Relaxed crystal structures

Co3NiSi8 (Pm-3m), relaxed in revTPSS:
{"group": "Pm-3m", "cell": {"a": 5.312}, "sites": [["Co", "3c", 0, 0.5, 0.5], ["Ni", "1a", 0, 0, 0], ["Si", "8g", 0.2519, 0.2519, 0.2519]]}
